Crystal record: Sc6Ru4AlIn (I4/mmm)

This crystal was built from Sc3Ru2In (P4/mmm; itself a constructed crystal) by replacing 50% of the In by Al in an ordered pattern.

How was it computed?
Structure relaxed by r2SCAN in our DFT code. Relaxed separately: the hybrid HSE06 (our DFT code) and PBEsol (our DFT code).

Computing times, on virtual CPUs of a shared AMD EPYC server
Method | k-points | One run
r2SCAN (our DFT code) | 7×7×7 | 81 s on 1 CPU
PBEsol (our DFT code) | 7×7×7 | 43 s on 1 CPU
r2SCAN+rVV10 (VASP) | 7×7×7 | not given
OFR2 (VASP) | 7×7×7 | not given
HSE06 (our DFT code) | 7×7×7 | 62 s on 12 CPUs
HSEsol (our DFT code) | 7×7×7 | 66 s on 12 CPUs
One run is the wall time to compute the 12-atom cell from scratch, at fixed geometry with those k-points, plus any analysis of its bands, orbitals and charges, which differs between methods.

HSE06 tends to make a metal's bands too wide and its moments too large, so a GGA is often nearer to measurement. The density of states is a broadened average over interpolated bands, and can be 20% or more from the value at the Fermi level itself.

Where are the atoms?
The crystal is tetragonal (I4/mmm). Its primitive cell in POSCAR format:
Sc6Ru4AlIn
1.0
-3.2712 3.2712 0
-3.2712 -3.2712 0
3.2712 0 10.0122
Sc Ru Al In
6 4 1 1
Direct
0 0 0
0.5 0.5 0
0.1524 0.1524 0.3048
0.6524 0.6524 0.3048
0.3476 0.3476 0.6952
0.8476 0.8476 0.6952
0.0815 0.5815 0.1629
0.5806 0.0806 0.1612
0.4185 0.9185 0.8371
0.9194 0.4194 0.8388
0.25 0.75 0.5
0.75 0.25 0.5

What does the calculation predict?
Property | r2SCAN | HSE06 | PBEsol
Formation energy (eV/atom) | −0.646 | −0.742 | −0.568
Volume per atom (Å³) | 17.86 | 17.84 | 17.41
Bulk modulus (GPa) | n/a | n/a | 117
Density of states within 0.4 eV of E_F (states/eV per atom) | 0.43 | 0.35 | 0.47
Shear modulus (GPa) | n/a | n/a | 56
Debye temperature from elasticity (K) | n/a | n/a | 376

It has no band gap in r2SCAN, and the states at the Fermi level are mainly Sc d and Ru d. It has none in HSE06 or HSEsol either.

What is known of its stability?
At 0 K, r2SCAN finds no imaginary vibration at the zone centre. Its r2SCAN energy of mixing from Sc3Ru2In and Sc3Ru2Al in the P4/mmm structure is +6 meV/atom.